Relaxed surfaces of PbSnTe2 (R-3m)

Miller indices refer to the conventional cell with roughly a = 4.6 Å, c = 22.4 Å. A slab's termination, or an adsorbate's site, needn't be the most stable one. Unless it was free, the lattice is the bulk crystal's, which may come from another functional.

A (10-14) slab (5 Pb, 5 Sn and 10 Te atoms), relaxed in r2SCAN+rVV10:
20
Lattice="4.5342 0 0 0 9.0698 0 0 0 27.3145" pbc="T T F"
Te 0 4.59 7.242
Te 0 9.036 7.309
Pb 2.267 2.274 7.405
Sn 2.267 6.793 7.412
Sn 0 0.009 10.334
Pb 0 4.535 10.378
Te 2.267 6.856 10.394
Te 2.267 2.225 10.472
Te 0 0.047 13.627
Sn 2.267 2.268 13.657
Te 0 4.489 13.687
Pb 2.267 6.803 13.657
Te 2.267 2.311 16.843
Pb 0 0.001 16.937
Te 2.267 6.75 16.92
Sn 0 4.527 16.98
Pb 2.267 2.263 19.909
Sn 2.267 6.813 19.903
Te 0 4.57 20.006
Te 0 9.016 20.072

A (21-34) slab (8 Pb, 8 Sn and 16 Te atoms), relaxed in r2SCAN+rVV10:
32
Lattice="7.8551 0 0 2.6173 11.7074 0 0 0 24.4878" pbc="T T F"
Te 5.14 2.322 7.251
Te 2.633 8.163 7.255
Sn 3.933 5.376 7.504
Pb 9.146 11.193 7.488
Te 1.3 0.542 8.582
Te 6.445 6.43 8.622
Pb 7.635 3.422 8.684
Sn 4.991 9.285 8.699
Sn 4.009 1.811 9.913
Pb 9.216 7.678 9.981
Te 2.674 4.679 10.079
Te 7.818 10.563 10.145
Pb 0.034 0.021 11.396
Sn 5.254 5.843 11.379
Te 6.5 2.942 11.467
Te 3.999 8.772 11.455
Te 2.664 1.155 13.02
Te 7.782 7.033 13.033
Pb 1.275 4.077 13.092
Sn 6.527 9.962 13.109
Te 3.963 5.242 14.343
Te 9.107 11.126 14.409
Pb 2.565 8.127 14.507
Sn 5.154 2.287 14.575
Pb 1.529 0.675 15.804
Sn 6.79 6.52 15.789
Te 7.864 3.556 15.906
Te 5.336 9.375 15.866
Pb 2.636 4.613 16.999
Sn 7.848 10.429 16.984
Te 4.023 1.776 17.237
Te 9.148 7.642 17.233

A (10-17) slab (12 Pb, 12 Sn and 24 Te atoms), relaxed in r2SCAN+rVV10:
48
Lattice="9.0684 0 0 -2.2671 11.7813 0 0 0 29.2308" pbc="T T F"
Sn -0.003 6.807 7.553
Te 2.233 4.958 7.828
Te 6.833 4.955 7.819
Pb -0.002 2.902 8.514
Pb 4.519 2.664 8.67
Te 2.277 0.461 9.074
Te 6.789 0.461 9.085
Sn 2.276 10.285 9.745
Sn 6.763 10.192 9.814
Te 4.532 7.942 10.214
Te -0.001 7.917 10.325
Pb 6.726 5.784 10.836
Pb 2.327 5.763 10.86
Te -0.004 3.474 11.543
Te 4.538 3.464 11.575
Sn 2.222 1.322 12.013
Sn 6.838 1.299 12.056
Te 2.251 10.915 12.646
Te 6.815 10.922 12.657
Pb 4.52 8.666 13.188
Pb 0.01 8.608 13.469
Te 2.275 6.501 14.089
Te 6.793 6.507 14.083
Sn -0.008 4.416 14.531
Sn 4.542 4.311 14.699
Te 2.259 2.226 15.142
Te 6.809 2.221 15.148
Pb 4.524 0.119 15.762
Pb 0.015 0.062 16.042
Te 0.016 9.594 16.585
Te 4.52 9.587 16.574
Sn 2.312 7.405 17.218
Sn 6.765 7.429 17.175
Te -0.004 5.263 17.656
Te 4.538 5.253 17.688
Pb 6.877 2.943 18.395
Pb 2.207 2.965 18.371
Te 4.535 0.811 18.906
Te 0.002 0.785 19.016
Sn 4.573 10.317 19.416
Sn -0.009 10.223 19.486
Te 6.814 8.266 20.146
Te 2.258 8.266 20.157
Pb 0.015 6.064 20.561
Pb 4.536 5.826 20.717
Te 2.301 3.769 21.403
Te 6.769 3.773 21.412
Sn 4.537 1.921 21.678

A (10-11) slab (8 Pb, 8 Sn and 16 Te atoms), relaxed in r2SCAN+rVV10:
32
Lattice="7.8551 0 0 2.6173 8.6825 0 0 0 29.8873" pbc="T T F"
Sn 5.398 5.48 7.575
Te 6.414 2.82 8.219
Te 7.742 7.124 8.184
Pb 8.92 4.402 9.18
Pb 7.845 0.05 9.322
Te 2.665 1.569 10.05
Te 3.963 5.922 10.119
Sn 6.536 7.594 10.918
Sn 5.217 3.105 11.028
Te 6.515 0.398 12.013
Te 7.815 4.755 12.033
Pb 1.386 1.995 12.902
Pb 2.635 6.264 13.151
Te 3.994 3.528 13.999
Te 5.312 7.871 13.969
Sn 6.519 5.138 14.858
Sn 5.262 0.782 15.029
Te 7.787 2.392 15.888
Te 9.087 6.732 15.918
Pb 3.908 8.339 16.736
Pb 2.54 3.925 16.985
Te 3.966 1.165 17.855
Te 5.266 5.522 17.874
Sn 6.565 2.815 18.86
Sn 7.862 7.009 18.969
Te 9.116 4.351 19.838
Te 10.435 8.681 19.768
Pb 3.937 5.87 20.565
Pb 2.861 1.518 20.707
Te 5.367 3.1 21.668
Te 6.656 7.479 21.703
Sn 6.383 0.44 22.312

A (01-18) slab (14 Pb, 14 Sn and 28 Te atoms), relaxed in r2SCAN+rVV10:
56
Lattice="9.0684 0 0 0 12.8257 0 0 0 30.3895" pbc="T T F"
Te 0 3.17 7.272
Te 0.001 9.639 7.325
Sn 9.043 0.139 7.566
Pb 9.043 6.5 7.559
Te 2.272 12.793 9.423
Pb 2.073 3.253 9.524
Pb 6.988 3.263 9.526
Te 2.285 6.44 9.529
Sn 2.035 9.667 9.471
Sn 7.029 9.676 9.473
Te 6.825 12.796 9.473
Te 6.812 6.444 9.569
Sn 0.041 6.419 11.642
Pb 0.053 0.023 11.691
Te 9.067 9.591 11.685
Te 9.065 3.242 11.807
Te 4.53 9.591 11.79
Pb 4.459 0.043 11.861
Te 4.532 3.239 11.878
Sn 4.452 6.495 11.879
Te 2.273 6.382 14.014
Te 6.803 6.38 13.987
Te 2.271 0.037 14.114
Te 6.803 0.035 14.083
Sn 2.388 3.221 14.07
Sn 6.688 3.229 14.082
Pb 2.382 9.633 14.073
Pb 6.697 9.625 14.083
Te 4.533 3.177 16.307
Te 9.064 3.175 16.275
Pb 4.639 6.412 16.306
Pb 8.953 6.405 16.317
Sn 4.647 12.809 16.308
Sn 8.947 12.816 16.32
Te 4.533 9.658 16.403
Te 9.063 9.656 16.376
Pb 6.876 3.168 18.529
Sn 6.883 9.543 18.51
Te 6.804 12.798 18.511
Te 6.805 6.447 18.6
Te 2.27 12.796 18.583
Pb 2.214 3.189 18.698
Te 2.268 6.446 18.705
Sn 2.226 9.618 18.748
Te 4.523 9.594 20.82
Te 4.511 3.242 20.917
Sn 0.232 6.371 20.919
Sn 4.307 6.362 20.916
Te 9.05 9.598 20.86
Pb 0.194 12.785 20.865
Pb 4.348 12.774 20.863
Te 9.064 3.244 20.966
Sn 2.292 3.072 22.824
Pb 2.292 9.538 22.831
Te 2.267 0.041 23.117
Te 2.266 6.399 23.065
